Relaxed point defects in Al2Ni3Mn3 (R3m)

Each is one defect in a periodic cell, named by the atoms that it adds and removes. Nearby atoms may have rearranged, and its site needn't be the most stable one. Unless it was free, the lattice is the bulk crystal's, which may come from another functional.

One Mn vacancy (Al16Mn23Ni24, net moment 48.3 μB), relaxed in r2SCAN:
63
Lattice="8.2512 0 0 -12.3768 7.1457 0 -20.6279 11.9095 13.4911" pbc="T T T"
Mn -8.251 4.764 0.837
Mn -2.067 1.193 0.871
Mn 2.067 1.193 0.871
Mn -4.126 4.759 0.871
Mn -4.126 2.382 1.712
Mn 0 2.356 1.672
Mn -10.336 5.968 1.672
Mn -6.166 5.968 1.672
Ni -6.224 3.593 2.474
Ni -2.027 3.593 2.474
Ni -8.251 7.105 2.474
Ni -12.377 7.146 2.582
Al -8.251 4.764 3.381
Al -4.126 4.512 3.455
Al -14.657 8.462 3.455
Al -10.096 8.462 3.455
Mn -10.359 5.981 4.212
Mn -6.143 5.981 4.212
Mn -12.377 9.476 4.212
Mn -12.377 7.146 5.117
Mn -8.251 7.21 5.084
Mn -18.509 10.686 5.084
Mn -14.495 10.686 5.084
Ni -20.628 11.91 5.889
Ni -14.41 8.32 5.963
Ni -10.344 8.32 5.963
Ni -16.502 11.944 5.963
Al -16.502 9.528 6.692
Al -12.377 9.544 6.822
Al -22.677 13.093 6.822
Al -18.579 13.093 6.822
Ni -12.377 7.146 7.61
Ni -8.251 7.162 7.588
Ni -18.551 10.711 7.588
Ni -14.453 10.711 7.588
Mn -14.444 8.339 8.443
Mn -10.309 8.339 8.443
Mn -20.628 11.91 8.423
Mn -16.502 11.904 8.443
Ni -16.502 9.528 9.24
Ni -12.377 9.521 9.278
Ni -22.697 13.104 9.278
Ni -18.559 13.104 9.278
Al -18.565 10.718 10.113
Al -14.44 10.718 10.113
Al -24.754 14.291 10.13
Al -20.628 14.292 10.113
Ni -20.628 11.91 10.915
Ni -16.502 11.909 10.925
Ni -26.817 15.483 10.925
Ni -22.69 15.483 10.925
Mn -28.879 16.673 11.74
Mn -22.689 13.099 11.767
Mn -18.567 13.099 11.767
Mn -24.754 16.675 11.767
Ni -24.754 14.291 12.64
Ni -20.628 14.296 12.629
Ni -30.938 17.862 12.629
Ni -26.82 17.862 12.629
Al -20.628 11.91 13.397
Al -16.502 11.913 13.378
Al -26.814 15.481 13.378
Al -22.693 15.481 13.378
